Relaxed point defects in ZrSnO4 (Cmmm)

Each is one defect in a periodic cell, named by the atoms that it adds and removes. Nearby atoms may have rearranged, and its site needn't be the most stable one. Unless it was free, the lattice is the bulk crystal's, which may come from another functional.

Ni in place of one Sn atom (NiO48Sn11Zr12, charge -2, atomic moments summing to 2 μB), loosely relaxed in r2SCAN:
72
Lattice="6.7987 -6.8655 0 6.7987 6.8655 0 6.7987 0 9.6543" pbc="T T T"
Zr 3.4 -3.359 0.003
Zr 0.062 -0.001 0.028
Zr 6.738 -0.001 0.029
Zr 3.4 3.358 0.003
O 4.743 -3.452 1.608
Sn 6.799 -3.433 1.607
O 8.855 -3.415 1.608
O 1.322 -0.001 1.608
Ni 3.399 -0.002 1.608
O 5.477 -0.001 1.608
O 8.129 -0.001 1.607
Sn 10.199 -0.001 1.608
O 12.269 -0.001 1.608
Sn 6.799 3.432 1.607
O 8.855 3.414 1.608
O 4.743 3.45 1.608
O 10.198 -5.524 3.245
Zr 10.198 -3.508 3.212
O 6.785 -2.117 3.22
O 13.612 -2.117 3.22
O 10.198 -1.334 3.219
Zr 6.738 -0.001 3.186
Zr 13.659 -0.001 3.188
O 10.198 1.332 3.218
O 6.784 2.115 3.221
O 13.612 2.115 3.22
Zr 10.198 3.506 3.212
O 10.198 5.523 3.243
Sn 6.799 -3.434 4.827
O 8.856 -3.421 4.836
O 11.54 -3.421 4.835
Sn 3.4 -0.001 4.781
O 5.467 -0.001 4.843
O 8.128 -0.001 4.823
Sn 10.198 -0.001 4.818
O 12.268 0 4.823
O 14.93 -0.001 4.843
Sn 6.799 3.432 4.827
O 8.856 3.42 4.836
O 11.54 3.42 4.835
O 10.198 -5.544 6.427
Zr 10.198 -3.434 6.435
O 6.799 -2.114 6.435
O 13.597 -2.113 6.435
O 10.198 -1.323 6.443
Zr 6.798 -0.001 6.435
Zr 13.598 -0.001 6.435
O 10.198 1.321 6.443
O 6.799 2.112 6.435
O 13.597 2.112 6.435
Zr 10.198 3.432 6.435
O 10.199 5.543 6.427
O 11.541 -3.445 8.034
Sn 13.597 -3.433 8.044
O 15.655 -3.421 8.034
O 8.132 -0.001 8.026
O 12.265 -0.001 8.028
O 14.927 -0.001 8.047
O 19.067 -0.001 8.048
O 11.541 3.444 8.034
Sn 13.598 3.432 8.044
O 15.654 3.42 8.034
Sn 10.198 -0.001 8.09
Sn 16.997 -0.001 8.052
O 13.613 -4.751 9.65
O 13.583 -2.116 9.65
O 10.198 -1.343 9.626
O 10.198 1.341 9.626
O 13.583 2.115 9.65
O 13.613 4.749 9.65
O 16.997 -1.333 9.652
O 16.997 1.332 9.651

Ni in place of one Sn atom (NiO48Sn11Zr12, atomic moments summing to 1.9 μB), loosely relaxed in r2SCAN:
72
Lattice="6.7987 -6.8655 0 6.7987 6.8655 0 6.7987 0 9.6543" pbc="T T T"
Zr 0.032 0.002 0.026
Zr 6.767 0.002 0.027
Zr 3.4 3.408 0.008
Zr 10.198 3.412 0.014
O 3.399 1.262 0.134
O 3.4 -1.242 0.174
O 4.737 -3.446 1.604
Sn 6.799 -3.434 1.607
O 8.862 -3.421 1.612
O 1.314 -0.001 1.607
Ni 3.399 -0.001 1.608
O 5.485 -0.001 1.608
O 8.147 -0.001 1.607
Sn 10.198 -0.001 1.607
O 12.25 -0.001 1.608
O 4.736 3.445 1.611
Sn 6.799 3.432 1.607
O 8.861 3.419 1.604
O 3.399 1.241 3.042
O 10.198 5.602 3.082
Zr 10.199 -3.413 3.202
O 6.803 -2.117 3.22
O 13.594 -2.117 3.219
O 10.198 -1.33 3.227
Zr 6.767 -0.003 3.189
Zr 13.63 -0.003 3.189
O 10.198 1.337 3.22
O 6.799 2.113 3.218
O 13.598 2.112 3.217
Zr 10.198 3.456 3.206
O 8.87 -3.469 4.812
O 11.527 -3.47 4.812
Sn 3.4 -0.017 4.773
O 5.451 0.006 4.823
O 8.136 0.001 4.83
Sn 10.199 0.007 4.842
O 12.261 0.001 4.83
O 14.947 0.006 4.823
Sn 6.8 3.429 4.824
Sn 13.597 3.429 4.824
O 8.868 3.458 4.817
O 11.529 3.457 4.817
O 10.198 -5.545 6.404
Zr 10.198 -3.434 6.435
O 6.801 -2.114 6.433
O 13.595 -2.114 6.433
Zr 6.799 -0.001 6.435
Zr 13.598 -0.001 6.435
O 6.797 2.112 6.438
O 13.6 2.113 6.438
Zr 10.198 3.432 6.436
O 10.198 5.537 6.407
O 10.198 -1.322 6.467
O 10.198 1.327 6.463
Sn 13.598 -3.431 8.047
O 8.148 -0.008 8.047
O 12.248 -0.008 8.048
O 14.934 -0.003 8.039
Sn 16.997 -0.009 8.028
O 19.059 -0.002 8.04
Sn 13.597 3.435 8.047
O 15.665 -3.459 8.053
O 11.526 -3.397 8.058
Sn 10.198 0.016 8.097
O 11.53 3.406 8.052
O 15.669 3.469 8.058
O 13.594 -4.751 9.65
O 16.997 -1.339 9.65
O 16.997 1.33 9.642
O 13.601 2.115 9.65
O 13.598 -2.113 9.652
O 13.597 4.752 9.652

Ni in place of one Sn atom (NiO48Sn11Zr12, charge +2, atomic moments summing to 1.9 μB), loosely relaxed in r2SCAN:
72
Lattice="6.7987 -6.8655 0 6.7987 6.8655 0 6.7987 0 9.6543" pbc="T T T"
O 6.846 -4.789 0.037
O 6.803 -2.107 0.013
O 10.231 -1.327 0.02
Zr 6.776 0.005 0.033
O 10.224 1.274 0.005
O 6.792 2.108 0.009
Zr 10.157 3.285 0.015
Zr 3.418 3.413 0.025
O 3.027 -1.296 0.062
O 3.508 1.275 0.14
O 2.066 -0.66 0.938
O 4.733 -3.405 1.571
Sn 6.803 -3.427 1.615
O 8.868 -3.403 1.623
O 5.401 -0.011 1.623
O 8.116 0.005 1.631
Sn 10.203 -0.01 1.626
O 12.368 -0.002 1.593
Sn 6.801 3.435 1.618
O 8.864 3.392 1.627
O 4.744 3.461 1.639
Ni 3.582 0.118 1.71
O 10.121 -5.539 3.14
O 3.463 -1.205 3.142
Zr 10.199 -3.37 3.224
O 6.793 -2.117 3.229
O 13.62 -2.066 3.206
O 10.252 -1.282 3.244
Zr 6.761 -0.001 3.227
O 10.279 1.342 3.21
O 6.775 2.117 3.224
O 13.622 2.071 3.201
Zr 10.231 3.522 3.207
Zr 13.37 -0.001 3.386
Sn 10.159 -6.835 4.815
Sn 6.81 -3.439 4.836
O 8.874 -3.435 4.834
O 11.538 -3.419 4.83
O 5.426 0.045 4.826
O 8.104 0.019 4.806
Sn 10.135 0.045 4.847
O 14.884 0.009 4.801
Sn 6.811 3.44 4.831
O 8.875 3.473 4.796
O 11.543 3.455 4.827
O 12.205 -0.004 4.939
O 6.8 -2.103 6.441
O 13.623 -2.105 6.449
Zr 6.782 0.009 6.4
O 10.177 1.368 6.43
O 6.779 2.121 6.448
O 13.599 2.095 6.44
Zr 10.191 3.466 6.433
O 10.161 5.564 6.422
O 10.18 -5.533 6.454
Zr 10.21 -3.393 6.453
O 10.151 -1.281 6.468
Zr 13.641 -0.009 6.516
Sn 16.985 -0.032 8.038
O 19.06 -0.013 8.047
O 8.128 0.073 8.005
Sn 10.177 0.105 8.044
O 11.529 3.424 8.047
Sn 13.591 3.423 8.041
O 15.675 -3.46 8.073
O 11.524 -3.368 8.108
Sn 13.607 -3.434 8.065
O 12.223 -0.041 8.075
O 14.928 0.003 8.104
O 15.658 3.41 8.056
Zr 6.762 -0.017 9.558
O 13.597 4.758 9.652

Ni in place of one Sn atom (NiO48Sn11Zr12, charge -4, atomic moments summing to 2 μB), relaxed in r2SCAN:
72
Lattice="6.7987 -6.8655 0 6.7987 6.8655 0 6.7987 0 9.6543" pbc="T T T"
Zr 3.4 -3.366 0.004
Zr 0.056 0 0.028
Zr 6.743 0 0.027
Zr 3.4 3.363 0.006
O 4.747 -3.455 1.608
Sn 6.799 -3.433 1.607
O 8.851 -3.412 1.607
O 1.329 -0.001 1.608
Ni 3.4 -0.002 1.608
O 5.471 -0.001 1.608
O 8.131 -0.001 1.607
Sn 10.198 -0.001 1.608
O 12.266 -0.001 1.608
Sn 6.799 3.432 1.607
O 8.851 3.41 1.608
O 4.747 3.454 1.607
O 10.198 -5.524 3.24
Zr 10.198 -3.501 3.211
O 6.785 -2.103 3.224
O 13.612 -2.103 3.224
O 10.198 -1.331 3.217
Zr 6.744 -0.001 3.188
Zr 13.653 -0.001 3.188
O 10.198 1.33 3.218
O 6.785 2.102 3.218
O 13.612 2.102 3.218
Zr 10.198 3.501 3.21
O 10.198 5.527 3.233
Sn 6.799 -3.433 4.826
O 8.853 -3.42 4.834
O 11.544 -3.42 4.833
Sn 3.4 -0.001 4.776
O 5.46 -0.002 4.839
O 8.132 -0.001 4.825
Sn 10.198 -0.001 4.82
O 12.265 -0.001 4.825
O 14.936 -0.002 4.838
Sn 6.799 3.432 4.826
O 8.853 3.422 4.833
O 11.543 3.421 4.833
O 10.198 -5.544 6.424
Zr 10.198 -3.434 6.435
O 6.798 -2.101 6.439
O 13.598 -2.101 6.439
O 10.198 -1.322 6.446
Zr 6.799 -0.001 6.435
Zr 13.598 -0.001 6.435
O 10.198 1.321 6.448
O 6.8 2.1 6.431
O 13.597 2.1 6.431
Zr 10.198 3.432 6.435
O 10.198 5.543 6.422
O 11.544 -3.446 8.036
Sn 13.598 -3.434 8.044
O 15.652 -3.422 8.037
O 8.138 0 8.031
O 12.258 0 8.032
O 14.931 -0.001 8.045
Sn 16.997 -0.001 8.049
O 19.063 -0.001 8.046
O 11.543 3.443 8.036
Sn 13.597 3.432 8.044
O 15.651 3.419 8.037
Sn 10.198 -0.001 8.094
O 13.612 -4.765 9.645
O 10.198 -1.343 9.631
O 10.198 1.338 9.636
O 13.583 2.101 9.645
O 13.583 -2.103 9.652
O 16.997 -1.331 9.651
O 16.997 1.33 9.653
O 13.612 4.762 9.652

Ni in place of one Sn atom (NiO48Sn11Zr12, charge -1, atomic moments summing to 1 μB), loosely relaxed in r2SCAN:
72
Lattice="6.7987 -6.8655 0 6.7987 6.8655 0 6.7987 0 9.6543" pbc="T T T"
Zr 3.395 -3.39 0.013
Zr 0.039 -0.001 0.03
Zr 6.749 -0.001 0.03
Zr 3.395 3.387 0.013
O 3.395 -1.276 0.112
O 3.396 1.278 0.112
O 4.735 -3.456 1.608
Sn 6.794 -3.433 1.607
O 8.852 -3.411 1.607
O 1.306 0 1.606
Ni 3.397 0 1.607
O 5.485 -0.001 1.607
O 8.137 -0.001 1.607
Sn 10.193 -0.001 1.607
O 12.25 -0.001 1.608
Sn 6.794 3.431 1.607
O 8.853 3.409 1.608
O 4.737 3.456 1.607
O 10.194 -5.591 3.103
O 10.193 5.587 3.102
Zr 10.193 -3.476 3.2
O 6.789 -2.116 3.22
O 13.599 -2.116 3.219
O 10.193 -1.34 3.224
Zr 6.749 -0.001 3.184
Zr 13.638 -0.001 3.184
O 10.193 1.337 3.223
O 6.787 2.115 3.22
O 13.599 2.114 3.22
Zr 10.193 3.478 3.204
O 8.861 -3.454 4.82
O 11.525 -3.453 4.82
Sn 13.592 -3.433 4.824
Sn 3.395 -0.002 4.756
O 5.453 -0.002 4.831
O 8.128 0 4.828
Sn 10.193 0 4.834
O 12.259 0 4.828
O 14.933 -0.002 4.829
Sn 13.593 3.432 4.823
O 8.859 3.451 4.821
O 11.527 3.451 4.821
O 10.193 -5.542 6.403
Zr 10.193 -3.433 6.436
O 6.796 -2.115 6.434
O 13.592 -2.115 6.434
Zr 6.794 -0.001 6.435
Zr 13.593 -0.001 6.435
O 6.794 2.114 6.435
O 13.594 2.114 6.435
Zr 10.193 3.433 6.434
O 10.193 5.542 6.404
O 10.193 -1.324 6.465
O 10.193 1.322 6.465
O 15.659 -3.453 8.049
O 11.527 -3.413 8.048
Sn 13.592 -3.433 8.046
O 8.134 0.001 8.039
O 12.252 0 8.038
O 14.926 -0.002 8.041
Sn 16.991 -0.001 8.035
O 19.056 -0.001 8.04
O 11.527 3.414 8.047
Sn 13.593 3.432 8.046
O 15.659 3.453 8.049
Sn 10.193 0 8.113
O 13.597 -4.751 9.649
O 13.587 -2.116 9.649
O 16.993 -1.338 9.646
O 16.993 1.338 9.645
O 13.587 2.114 9.649
O 13.599 4.75 9.649

Ni in place of one Sn atom (NiO48Sn11Zr12, charge +1, atomic moments summing to 2.7 μB), loosely relaxed in r2SCAN:
72
Lattice="6.7987 -6.8655 0 6.7987 6.8655 0 6.7987 0 9.6543" pbc="T T T"
Zr 10.198 -3.439 0.012
O 6.796 -2.109 -0.001
Zr 0.023 0.006 0.02
Zr 6.775 0.006 0.02
Zr 10.198 3.402 0.013
O 6.802 4.757 -0.001
O 3.4 -1.244 0.175
O 3.4 1.248 0.156
O 4.739 -3.447 1.606
Sn 6.799 -3.434 1.608
O 8.86 -3.42 1.61
O 1.327 -0.001 1.607
Ni 3.4 -0.001 1.607
O 5.473 -0.001 1.608
O 8.145 -0.001 1.607
Sn 10.198 -0.001 1.607
O 12.252 -0.001 1.608
O 4.738 3.445 1.609
Sn 6.799 3.432 1.607
O 8.859 3.418 1.606
O 3.399 1.243 3.041
O 3.399 -1.249 3.059
Zr 10.199 -3.403 3.204
O 6.805 -2.117 3.218
O 13.592 -2.117 3.218
O 10.198 -1.325 3.226
Zr 6.776 -0.007 3.196
Zr 13.621 -0.007 3.195
O 10.198 1.336 3.22
O 6.796 2.108 3.216
O 13.601 2.108 3.216
Zr 10.198 3.437 3.203
O 8.87 -3.469 4.81
O 11.526 -3.469 4.81
Sn 6.8 -3.435 4.825
Sn 3.4 -0.011 4.778
O 5.449 0.003 4.819
O 8.137 0.001 4.83
Sn 10.199 0.007 4.844
O 12.26 0.001 4.83
O 14.948 0.003 4.818
Sn 6.797 3.43 4.825
O 8.867 3.462 4.812
O 11.529 3.462 4.812
O 10.198 -5.545 6.405
Zr 10.198 -3.434 6.435
O 6.801 -2.113 6.434
O 13.595 -2.113 6.433
Zr 6.799 -0.001 6.435
Zr 13.598 -0.001 6.435
O 6.797 2.112 6.436
O 13.6 2.112 6.436
Zr 10.198 3.432 6.436
O 10.198 5.537 6.407
O 10.198 -1.322 6.466
O 10.198 1.328 6.463
Sn 13.596 -3.431 8.045
O 14.935 -0.003 8.04
Sn 16.997 -0.009 8.026
O 19.058 -0.003 8.04
Sn 13.599 3.434 8.045
O 15.665 -3.464 8.058
O 11.526 -3.398 8.06
O 8.149 -0.004 8.051
Sn 10.198 0.01 8.092
O 12.247 -0.004 8.052
O 11.53 3.402 8.058
O 15.669 3.467 8.06
O 16.997 1.324 9.644
O 13.592 -4.751 9.652
O 16.997 -1.338 9.65
O 13.603 2.115 9.652
